Relaxed structures from a DFT study of these cases:
- an O vacancy with added S near the interface of amorphous HfO2 on amorphous InGaZn4O7
- an O vacancy near the interface of amorphous HfO2 on amorphous InGaZn4O7

They can include metastable forms and reference structures, such as a clean host or a free molecule. Learned potentials proposed many of the starting structures, and made any amorphous part.

A periodic cell (Ga11Hf40In11O156SZn44), relaxed in HSE06:
263
Lattice="11 0 0 0 11 0 0 0 26.5684" pbc="T T T"
O 4.394 8.628 0.111
O 2.949 6.489 0.646
O 10.943 7.123 0.558
In 1.477 2.527 0.848
O 6.783 8.976 0.891
O 9.716 9.508 0.883
Zn 0.158 10.801 1.048
Zn 7.344 7.107 1.112
O 6.171 5.548 1.317
Zn 5.901 1.802 1.414
Zn 2.859 8.388 1.397
O 1.304 4.488 1.465
O 1.866 9.983 1.477
O 5.163 10.988 1.5
In 7.987 10.519 1.56
Zn 4.413 6.016 1.945
O 10.868 1.598 2.01
Zn 3.324 0.08 2.158
Zn 10.168 7.926 2.194
O 7.816 1.441 2.276
O 2.627 1.879 2.472
Zn 5.554 9.179 2.474
O 5.379 3.241 2.572
O 8.88 4.12 2.703
Zn 6.901 4.368 2.717
Ga 9.302 2.362 2.763
O 8.428 7.247 2.791
O 4.26 7.829 2.822
Zn 1.483 5.181 3.217
O 3.462 5.455 3.625
O 7.062 9.964 3.563
Zn 0.988 1.857 3.713
In 3.739 3.223 3.744
O 0.113 6.488 3.673
O 10.295 9.153 3.917
O 3.994 10.565 3.995
In 9.022 5.705 4.134
Zn 5.783 0.229 4.39
O 1.734 3.539 4.432
Zn 8.222 8.683 4.443
O 9.97 1.864 4.49
Ga 3.704 7.12 4.513
O 7.063 4.88 4.636
O 2.219 8.33 4.614
Zn 10.167 10.928 4.71
Ga 0.426 7.925 4.782
O 5.012 2.081 5.04
O 1.295 0.303 5.084
Ga 2.753 10.031 5.174
Zn 6.368 3.364 5.533
O 8.262 7.189 5.679
O 5.059 7.393 5.7
Zn 1.007 4.659 5.92
O 10.008 4.941 5.861
Zn 9.554 3.04 6.094
Zn 6.515 6.131 6.119
O 8.907 10.393 6.08
O 2.283 6.016 6.412
O 6.023 10.854 6.372
Ga 1.197 1.338 6.643
O 0.057 7.909 6.569
O 7.77 2.407 6.715
Zn 4.668 1.302 6.772
Zn 5.363 8.988 6.771
Ga 7.704 0.506 6.909
O 0.444 2.965 6.916
O 5.355 4.494 6.938
O 3.357 9.565 6.874
In 9.442 6.545 7.323
Zn 10.189 9.544 7.34
O 2.851 1.147 7.417
Zn 3.686 5.255 7.516
O 0.139 0.253 7.692
Zn 1.9 7.521 7.651
O 7.612 5.52 8.016
O 6.344 8.331 8.376
O 5.238 1.986 8.525
In 6.548 3.645 8.497
Ga 2.671 10.432 8.458
O 7.738 0.248 8.708
Zn 0.674 3.909 8.697
O 10.697 5.591 8.726
O 9.429 8.372 8.743
O 1.489 9.036 8.833
O 2.628 4.106 8.932
O 3.519 6.838 8.913
Zn 3.325 2.313 9.241
Ga 0.249 0.911 9.414
Zn 5.784 0.44 9.522
Zn 4.622 8.334 9.485
In 6.703 6.429 9.646
O 4.191 10.229 9.603
In 7.766 9.303 9.749
O 2.038 0.718 9.823
O 10.741 2.593 9.767
O 5.387 4.82 10.134
In 10.968 8.949 10.298
O 7.397 3.078 10.408
O 10.117 10.869 10.36
Zn 8.257 1.309 10.458
In 3.345 5.433 10.497
Ga 10.261 5.942 10.453
O 8.419 6.142 10.876
O 6.019 7.947 10.883
O 6.934 10.856 10.993
O 3.996 2.074 11.1
O 0.495 7.132 11.09
Zn 5.597 3.172 11.539
O 8.948 8.877 11.5
In 3.32 10.98 11.534
Zn 8.399 4.279 11.609
Zn 10.808 2.666 11.697
O 10.393 4.57 11.689
O 1.569 9.799 11.934
O 2.227 4.591 12.075
O 3.652 6.861 12.102
Zn 2.03 7.948 12.182
Zn 9.504 10.627 12.246
O 9.189 1.614 12.282
Zn 2.649 2.672 12.438
Zn 8.272 7.409 12.56
Ga 5.113 7.868 12.575
O 4.66 9.675 12.591
Zn 6.445 10.459 12.807
O 0.918 1.859 13.022
Zn 0.524 5.455 13.065
O 4.983 4.054 13.273
O 6.501 6.974 13.414
O 3.516 0.891 13.507
S 6.488 1.645 13.454
O 8.223 4.206 13.559
Zn 3.353 5.137 13.663
Zn 1.116 10.888 13.72
O 1.386 7.112 13.8
Ga 8.544 2.4 13.885
O 9.501 6.752 13.932
O 10.188 10.001 13.93
Zn 6.447 5.035 13.963
O 7.195 9.433 14.26
O 2.729 3.218 14.432
Zn 10.775 8.141 14.352
O 10.875 4.391 14.65
Zn 4.045 10.238 14.583
O 4.492 8.171 14.747
Hf 4.478 2.291 14.806
O 2.163 9.666 14.907
Hf 0.863 2.654 15.031
O 9.639 1.871 15.255
Hf 9.229 5.334 15.373
Hf 8.726 10.183 15.411
O 3.034 5.74 15.511
Hf 2.551 7.694 15.468
Hf 6.456 7.81 15.518
O 1.058 0.804 15.619
O 7.188 5.88 15.618
O 4.71 0.691 16.039
O 4.95 3.749 16.134
O 0.633 7.913 16.206
O 8.454 8.31 16.174
O 8.148 3.81 16.267
O 7.594 0.542 16.395
O 10.25 9.976 16.648
O 1.709 3.3 16.817
Hf 1.319 10.274 16.906
O 5.362 6.609 17.038
O 5.891 9.144 16.98
Hf 8.735 2.117 17.245
Hf 3.276 4.622 17.194
O 9.782 6.031 17.196
O 2.894 8.788 17.224
Hf 6.543 4.738 17.4
Hf 10.121 8.021 17.536
Hf 5.874 0.097 17.624
O 1.942 0.706 18.12
O 10.2 3.51 18.114
Hf 4.478 7.964 18.195
O 10.168 1.036 18.28
O 7.223 2.901 18.342
O 2.946 6.261 18.357
Hf 0.885 2.301 18.532
O 4.84 4.311 18.541
O 0.309 9.428 18.689
O 7.622 5.82 18.769
O 7.537 0.347 18.906
O 8.733 8.69 18.933
O 4.761 9.927 18.937
O 5.099 1.513 19.207
O 2.298 3.826 19.194
Hf 9.492 5.096 19.212
O 0.297 6.913 19.351
Hf 9.374 10.619 19.56
O 5.613 7.466 19.848
Hf 4.172 3.247 20.104
Hf 1.824 5.7 20.101
Hf 7.181 2 20.297
Hf 7.643 7.712 20.307
O 8.606 3.648 20.415
Hf 1.059 8.783 20.409
O 0.61 2.015 20.542
Hf 4.347 10.989 20.537
O 2.393 10.318 20.579
O 10.913 4.697 20.733
O 2.734 7.577 20.671
O 8.961 1.136 20.822
O 8.966 6.421 20.93
O 5.881 3.414 21.118
O 10.864 10.358 21.072
O 3.318 1.672 21.175
O 3.534 4.984 21.202
O 8.337 9.534 21.287
O 6.162 0.514 21.395
Hf 9.982 2.737 21.586
Hf 4.677 7.408 21.687
Hf 1.569 0.725 21.846
O 4.705 9.466 21.885
O 10.936 7.992 22.082
O 6.701 8 22.168
O 1.382 5.942 22.327
Hf 10.204 5.901 22.464
O 5.731 5.897 22.64
O 7.841 2.537 22.679
Hf 6.586 10.055 22.71
Hf 9.874 9.872 22.862
O 10.826 1.163 22.954
O 1.72 3.256 22.974
Hf 6.535 4.083 22.968
O 1.615 9.724 23.011
O 10.285 3.951 23.201
Hf 2.934 4.681 23.15
O 8.263 5.503 23.426
O 3.554 7.294 23.372
Hf 1.521 7.711 23.474
O 4.612 3.498 23.63
O 8.274 10.896 23.56
O 2.355 0.996 23.78
O 8.824 8.284 23.799
Hf 7.104 7.09 24.101
O 5.724 0.605 24.216
Hf 0.528 2.474 24.498
O 10.946 6.73 24.489
O 6.049 8.902 24.492
Hf 7.747 1.521 24.647
O 10.774 9.677 24.748
Hf 4.054 1.893 24.846
Zn 9.132 4.15 24.896
O 2.444 5.692 24.86
O 7.177 3.594 24.961
Hf 1.835 10.44 25
O 9.531 2.111 25.111
O 5.591 6.128 25.253
O 2.138 8.421 25.286
Hf 3.903 7.169 25.464
O 2.394 2.913 25.591
O 3.664 0.034 25.744
O 10.982 4.115 25.741
Hf 9.842 8.106 25.654
O 8.188 6.997 25.91
O 0.816 0.894 26.045
Hf 5.559 10.194 26.049
O 7.279 0.393 26.303
Zn 5.908 4.41 26.26
O 5.113 2.607 26.36
Hf 1.081 5.653 26.403

A periodic cell (Ga11Hf40In11O156SZn44, charge +3, net moment 1 μB), relaxed in HSE06:
263
Lattice="11 0 0 0 11 0 0 0 26.5684" pbc="T T T"
O 4.383 8.572 0.18
O 10.957 7.096 0.51
O 2.963 6.446 0.639
In 1.501 2.475 0.841
O 9.737 9.482 0.81
O 6.762 8.941 0.95
Zn 0.207 10.748 1.029
Zn 7.351 7.085 1.094
O 6.189 5.524 1.29
Zn 5.939 1.769 1.43
O 1.306 4.434 1.456
Zn 2.871 8.324 1.49
In 8.004 10.476 1.536
O 5.175 10.962 1.523
O 1.869 9.918 1.556
O 10.904 1.545 1.981
Zn 4.452 6.011 1.967
Zn 10.198 7.906 2.147
Zn 3.336 0.027 2.183
O 7.871 1.41 2.191
O 2.666 1.837 2.449
O 5.467 3.179 2.628
O 8.932 4.101 2.644
Zn 5.546 9.133 2.558
Ga 9.339 2.34 2.705
Zn 6.957 4.356 2.663
O 8.463 7.222 2.755
O 4.259 7.766 2.911
Zn 1.53 5.152 3.187
O 3.505 5.37 3.591
O 0.148 6.48 3.634
O 7.075 9.961 3.587
Zn 1.012 1.803 3.688
In 3.769 3.171 3.717
O 10.269 9.149 3.897
O 4.021 10.533 4.026
In 9.087 5.675 4.082
O 9.969 1.855 4.448
O 1.756 3.48 4.395
Zn 8.224 8.619 4.354
Zn 5.794 0.183 4.457
O 7.139 4.874 4.589
Ga 3.624 6.997 4.625
O 2.209 8.334 4.58
Ga 0.428 7.935 4.737
Zn 10.129 10.925 4.677
O 1.301 0.282 5.086
O 5.04 2.028 5.063
Ga 2.752 10.002 5.17
Zn 6.386 3.349 5.404
O 8.31 7.192 5.651
Zn 1.044 4.646 5.82
O 10.055 4.939 5.839
O 5.053 7.365 5.77
Zn 9.581 3.031 6.032
Zn 6.567 6.137 6.038
O 2.389 6.039 6.117
O 8.954 10.474 6.144
O 6.008 10.806 6.475
Ga 1.238 1.334 6.619
O 0.119 7.929 6.554
O 7.782 2.426 6.722
Zn 4.71 1.35 6.83
O 5.426 4.471 6.837
Ga 7.695 0.522 6.937
O 0.467 2.952 6.867
Zn 5.291 8.95 6.853
O 3.262 9.491 6.912
Zn 3.753 5.267 7.294
In 9.495 6.555 7.284
Zn 10.241 9.572 7.318
O 2.883 1.129 7.431
Zn 1.933 7.609 7.516
O 0.256 0.237 7.751
O 7.654 5.601 7.992
In 6.682 3.684 8.349
Ga 2.596 10.471 8.469
O 5.266 2.068 8.596
Zn 0.713 3.933 8.59
O 3.451 6.777 8.585
O 10.837 5.664 8.665
O 6.19 8.347 8.735
O 9.433 8.449 8.723
O 7.684 0.3 8.753
O 2.664 4.062 8.824
O 1.512 9.034 8.947
Zn 3.307 2.285 9.269
Ga 0.255 1.026 9.419
Zn 4.273 8.293 9.48
Zn 5.726 0.462 9.575
O 4.149 10.237 9.621
O 10.712 2.714 9.72
In 6.806 6.506 9.686
In 7.821 9.416 9.717
O 2.026 0.777 9.872
O 5.456 4.922 10.055
O 7.434 3.13 10.348
In 3.377 5.462 10.258
In 10.929 9.083 10.33
Ga 10.398 5.941 10.395
O 10.086 0.105 10.452
Zn 8.284 1.367 10.461
O 8.569 6.108 10.787
Zn 5.548 3.193 11.079
O 6.903 10.971 11.097
O 4.093 1.908 11.158
O 0.399 7.245 11.169
O 3.647 7.405 11.202
O 9.012 9.081 11.442
O 6.596 7.754 11.478
In 3.313 10.905 11.547
Zn 10.783 2.738 11.642
Zn 8.488 4.291 11.595
O 10.556 4.66 11.736
O 3.065 4.547 12.042
O 1.499 9.858 12.003
Zn 1.981 7.971 12.123
O 9.033 1.864 12.401
Zn 8.447 7.479 12.356
Ga 4.998 7.698 12.408
Zn 9.499 10.865 12.357
Zn 2.874 2.647 12.58
O 4.66 9.546 12.623
Zn 6.641 9.863 12.564
O 0.87 1.99 12.967
O 5.647 3.167 13.238
Zn 0.141 5.846 13.22
O 8.158 4.399 13.532
O 3.246 0.666 13.715
O 5.194 6.476 13.742
O 1.775 6.9 13.697
Zn 1.294 10.989 13.697
Zn 3.141 5.278 13.809
O 9.578 6.934 13.806
Zn 6.365 4.988 13.91
S 6.279 1.924 13.97
Ga 8.497 2.636 14.053
O 9.591 10.117 14.059
O 7.004 8.958 14.189
O 2.62 3.244 14.42
Zn 4.262 10.191 14.501
Zn 10.629 8.474 14.57
Hf 0.607 2.886 14.845
O 10.703 4.658 14.778
O 1.396 9.451 15.031
O 4.168 8.431 15.231
O 9.711 2.144 15.331
O 1.193 0.973 15.49
Hf 9.084 5.707 15.575
Hf 2.265 7.646 15.644
Hf 6.002 7.691 15.616
Hf 8.343 9.784 15.625
O 3.081 5.779 15.682
O 6.887 5.812 15.653
Hf 3.22 1.733 15.803
O 4.698 0.388 16.062
O 0.337 7.252 16.131
O 8.581 7.712 16.118
O 7.628 0.666 16.188
O 8.114 3.892 16.336
O 4.413 3.199 16.391
O 10.142 9.634 16.56
O 1.599 3.281 16.703
O 6.566 9.335 16.736
Hf 1.045 10.417 16.953
Hf 3.166 4.555 17.228
Hf 8.788 2.149 17.279
O 5.221 6.827 17.306
O 2.463 8.821 17.411
Hf 6.021 0.099 17.537
Hf 6.531 4.876 17.57
O 9.663 5.82 17.557
O 2.303 0.927 17.7
Hf 10.19 7.803 17.713
O 10.513 0.85 17.932
O 10.172 3.301 18.367
O 2.767 6.223 18.363
Hf 0.942 2.289 18.473
O 4.84 4.4 18.534
Hf 4.023 7.869 18.544
O 7.551 3.306 18.631
O 7.806 0.654 18.69
O 0.195 9.504 18.746
O 4.831 9.866 18.698
O 8.644 8.724 18.777
O 7.444 5.977 18.905
O 5.255 1.53 19.123
O 2.308 3.792 19.124
Hf 9.135 4.84 19.37
O 0.438 7.093 19.417
Hf 9.466 10.569 19.54
O 5.569 7.574 19.893
Hf 4.222 3.242 20.089
Hf 1.766 5.645 20.124
Hf 7.632 7.766 20.252
O 2.462 10.348 20.349
O 0.824 1.94 20.448
Hf 1.116 8.799 20.423
Hf 4.432 10.963 20.35
Hf 7.269 2.019 20.452
O 2.917 7.621 20.474
O 10.903 4.677 20.624
O 9.149 1.237 20.714
O 8.559 3.693 20.944
O 8.979 6.442 20.863
O 3.461 1.609 21.119
O 5.89 3.461 21.086
O 8.568 9.501 21.109
O 10.971 10.398 21.084
O 6.289 0.349 21.199
O 3.496 4.924 21.15
Hf 10.286 2.734 21.544
Hf 4.743 7.503 21.744
Hf 1.711 0.638 21.826
O 4.623 9.565 21.88
O 10.962 8.014 22.072
O 1.381 5.981 22.248
O 6.735 8.16 22.16
Hf 10.157 5.916 22.467
O 5.807 5.957 22.586
O 7.468 2.275 22.716
Hf 9.842 9.82 22.79
Hf 6.398 10.164 22.837
O 10.948 1.215 22.875
O 1.744 3.292 22.936
O 1.8 9.687 22.893
Hf 6.591 4.088 22.962
Hf 2.975 4.722 23.13
O 10.316 3.954 23.171
O 3.514 7.203 23.319
O 8.274 5.497 23.416
Hf 1.495 7.705 23.498
O 8.236 10.82 23.513
O 4.64 3.543 23.639
O 2.432 1 23.745
O 8.859 8.227 23.74
Hf 7.107 7.108 24.069
O 5.669 0.548 24.2
O 10.926 6.681 24.448
Hf 0.58 2.467 24.48
O 5.919 8.835 24.511
Hf 7.753 1.488 24.647
O 10.885 9.574 24.609
O 2.423 5.694 24.847
Hf 4.082 1.921 24.863
O 7.261 3.588 24.947
Zn 9.184 4.117 24.903
Hf 1.902 10.435 24.942
O 9.568 2.046 24.992
O 5.599 6.094 25.204
O 2.212 8.434 25.255
Hf 3.917 7.152 25.469
O 2.424 2.903 25.591
Hf 9.858 8.09 25.621
O 10.997 4.064 25.733
O 3.665 0.048 25.779
O 8.176 7.041 25.878
O 0.848 0.845 25.993
Hf 5.518 10.142 26.135
Zn 5.957 4.406 26.23
O 7.273 0.298 26.252
O 5.205 2.58 26.343
Hf 1.103 5.606 26.416

A periodic cell (Ga11Hf40In11O156SZn44, charge +4), relaxed in HSE06:
263
Lattice="11 0 0 0 11 0 0 0 26.5684" pbc="T T T"
O 4.379 8.557 0.175
O 10.958 7.085 0.512
O 2.968 6.424 0.62
O 9.722 9.47 0.812
In 1.493 2.467 0.853
O 6.745 8.928 0.959
Zn 0.181 10.743 1.036
Zn 7.347 7.076 1.096
O 6.179 5.512 1.284
O 1.323 4.426 1.444
Zn 5.934 1.757 1.465
Zn 2.859 8.302 1.483
O 1.865 9.904 1.471
In 7.991 10.452 1.562
O 5.17 10.947 1.556
O 10.903 1.521 1.984
Zn 4.441 5.99 1.963
O 7.863 1.389 2.203
Zn 10.191 7.888 2.15
Zn 3.314 10.991 2.179
O 2.65 1.802 2.452
O 8.95 4.078 2.615
Zn 6.981 4.35 2.629
Zn 5.539 9.084 2.567
Ga 9.338 2.314 2.699
O 5.503 3.147 2.709
O 8.454 7.2 2.746
O 4.232 7.74 2.902
Zn 1.515 5.135 3.175
O 3.493 5.334 3.568
O 0.138 6.452 3.634
O 7.059 9.929 3.592
Zn 0.997 1.766 3.717
In 3.739 3.143 3.704
O 10.273 9.116 3.865
O 3.955 10.502 4.034
In 9.092 5.651 4.063
Zn 5.739 0.139 4.423
O 9.971 1.808 4.434
O 1.73 3.458 4.364
Zn 8.231 8.61 4.375
O 7.162 4.826 4.567
Ga 3.591 6.949 4.619
O 2.189 8.298 4.559
Ga 0.411 7.909 4.737
Zn 10.149 10.877 4.68
O 4.977 1.968 5.061
O 1.249 0.232 5.166
Ga 2.711 9.955 5.195
Zn 6.33 3.294 5.266
O 8.309 7.155 5.631
O 5.037 7.29 5.742
Zn 1.036 4.624 5.779
O 10.055 4.908 5.822
Zn 9.586 2.998 5.987
Zn 6.574 6.086 6
O 2.392 5.994 6.092
O 8.987 10.355 6.125
O 5.977 10.719 6.428
O 7.795 2.303 6.621
O 0.117 7.923 6.558
Ga 1.17 1.273 6.712
Zn 4.678 1.261 6.812
O 0.462 2.933 6.846
O 5.455 4.415 6.79
Zn 5.265 8.868 6.818
Ga 7.689 0.394 6.856
O 3.215 9.4 6.926
Zn 3.778 5.225 7.261
In 9.508 6.54 7.258
Zn 10.267 9.562 7.426
O 2.849 1.038 7.465
Zn 1.879 7.559 7.536
O 0.107 0.338 7.915
O 7.707 5.504 7.923
In 6.81 3.541 8.157
Zn 0.814 3.965 8.486
Ga 2.593 10.386 8.493
O 5.311 1.978 8.553
O 10.9 5.67 8.627
O 3.367 6.718 8.584
O 6.152 8.163 8.632
O 7.668 0.108 8.66
O 2.773 4.003 8.744
O 9.411 8.373 8.756
O 1.367 9.073 8.956
Zn 3.359 2.226 9.232
Zn 5.732 0.342 9.522
Zn 4.31 8.16 9.451
Ga 0.319 1.093 9.601
In 6.82 6.318 9.618
O 4.162 10.108 9.576
In 7.699 9.23 9.688
O 2.107 0.721 9.936
O 0.176 2.847 9.908
O 7.638 3.017 10.097
O 5.442 4.827 10.064
In 3.402 5.365 10.238
Zn 8.256 1.152 10.282
Ga 10.423 5.939 10.342
In 10.86 9.153 10.458
O 10.065 0.298 10.685
Zn 5.778 3.056 10.818
O 8.577 5.88 10.757
O 6.889 10.821 11.038
O 4.272 1.84 11.102
O 3.745 7.244 11.213
O 0.396 7.256 11.176
O 6.651 7.664 11.313
O 8.957 9.005 11.405
In 3.387 10.852 11.491
Zn 0.918 3.306 11.631
Zn 8.737 4.024 11.64
O 10.604 4.718 11.762
O 2.666 4.328 11.917
Zn 2.101 7.996 12.032
O 1.473 9.87 12.003
Zn 8.47 7.291 12.151
Ga 5.13 7.807 12.346
O 8.238 2.041 12.436
Zn 9.982 0.675 12.648
O 4.416 9.455 12.618
Zn 7.587 9.927 12.605
Zn 3.486 2.571 12.713
O 6.012 3.23 12.924
O 0.302 2.015 13.003
Zn 0.144 6.04 13.118
S 6.931 1.989 13.354
O 1.845 6.924 13.621
O 3.361 0.744 13.676
O 9.63 7.164 13.681
Zn 1.529 10.924 13.704
O 8.321 4.602 13.811
Zn 2.691 5.116 13.819
O 5.535 6.728 13.771
Zn 6.462 5.119 13.865
O 9.242 10.384 13.874
O 6.688 9.4 14.249
O 2.465 3.17 14.257
Zn 4.692 10.165 14.437
Zn 10.501 8.748 14.516
O 10.807 4.801 14.731
Hf 0.449 2.922 14.86
Ga 8.152 3.082 14.885
O 1.305 9.432 14.98
O 1.133 0.943 15.396
Hf 9.235 6.044 15.429
O 4.154 8.432 15.377
O 9.651 2.338 15.613
O 2.959 5.767 15.649
Hf 2.271 7.694 15.574
Hf 6.103 7.696 15.645
Hf 8.2 9.966 15.645
Hf 3.146 1.7 15.762
O 7.015 5.785 15.765
O 8.327 7.884 15.804
O 4.681 0.419 16.018
O 0.11 7.246 16.006
O 7.582 0.757 16.328
O 4.269 3.211 16.258
O 7.491 3.466 16.511
O 10.076 9.659 16.465
O 1.551 3.268 16.666
O 6.54 9.406 16.824
Hf 0.974 10.44 16.938
Hf 3.12 4.545 17.204
O 5.265 6.803 17.309
O 2.279 8.786 17.382
O 9.459 5.917 17.512
Hf 5.924 0.172 17.559
O 2.239 0.924 17.646
Hf 8.714 2.113 17.577
Hf 6.517 4.955 17.648
Hf 10.262 7.807 17.781
O 10.471 0.862 17.986
O 10.175 3.382 18.406
O 2.787 6.233 18.36
Hf 0.912 2.316 18.478
O 4.817 4.35 18.476
Hf 4.02 7.888 18.494
O 4.703 9.905 18.673
O 7.754 0.659 18.813
O 8.673 8.692 18.759
O 0.157 9.549 18.756
O 7.634 3.393 18.864
O 5.181 1.541 19.111
O 2.298 3.802 19.105
O 7.408 6.006 19.061
O 0.433 7.111 19.367
Hf 9.112 4.878 19.477
Hf 9.453 10.578 19.608
O 5.533 7.645 19.865
Hf 4.22 3.235 20.088
Hf 1.781 5.659 20.132
Hf 7.624 7.782 20.261
O 0.852 1.948 20.443
Hf 1.114 8.835 20.429
O 2.433 10.38 20.376
Hf 4.404 10.969 20.372
O 2.895 7.642 20.46
Hf 7.294 2.055 20.608
O 10.933 4.713 20.638
O 9.203 1.329 20.71
O 9 6.505 20.923
O 5.872 3.492 21.11
O 8.606 3.781 21.116
O 3.483 4.922 21.15
O 8.566 9.521 21.114
O 10.959 10.417 21.114
O 6.263 0.362 21.215
O 3.469 1.623 21.151
Hf 10.367 2.804 21.585
Hf 4.733 7.511 21.731
Hf 1.709 0.671 21.873
O 4.596 9.573 21.895
O 10.997 8.03 22.066
O 6.717 8.187 22.159
O 1.393 5.984 22.257
Hf 10.132 5.957 22.547
O 5.824 5.974 22.556
O 7.413 2.266 22.746
Hf 9.847 9.815 22.823
O 10.937 1.232 22.893
O 1.694 3.242 22.872
O 1.794 9.711 22.928
Hf 6.358 10.179 22.863
Hf 6.568 4.115 23.002
Hf 2.922 4.682 23.123
O 10.341 3.996 23.234
O 3.534 7.228 23.321
O 8.256 5.49 23.48
Hf 1.522 7.713 23.497
O 8.218 10.803 23.523
O 4.612 3.555 23.658
O 8.899 8.176 23.704
O 2.429 1.006 23.789
Hf 7.101 7.128 24.068
O 5.653 0.56 24.229
Hf 0.558 2.465 24.511
O 10.945 6.692 24.459
O 5.926 8.848 24.525
O 10.863 9.596 24.639
Hf 7.741 1.47 24.678
O 2.416 5.691 24.822
Hf 4.072 1.929 24.899
Zn 9.164 4.11 24.94
O 9.555 2.038 25.006
O 7.241 3.562 24.972
Hf 1.901 10.433 24.989
O 5.608 6.08 25.18
O 2.207 8.423 25.265
Hf 3.921 7.138 25.464
O 2.404 2.934 25.583
Hf 9.865 8.09 25.641
O 3.661 0.06 25.817
O 10.974 4.057 25.768
O 8.165 7.08 25.878
O 0.836 0.86 26.007
Zn 5.941 4.399 26.236
Hf 5.509 10.138 26.165
O 7.266 0.29 26.273
O 5.172 2.586 26.396
Hf 1.106 5.597 26.409
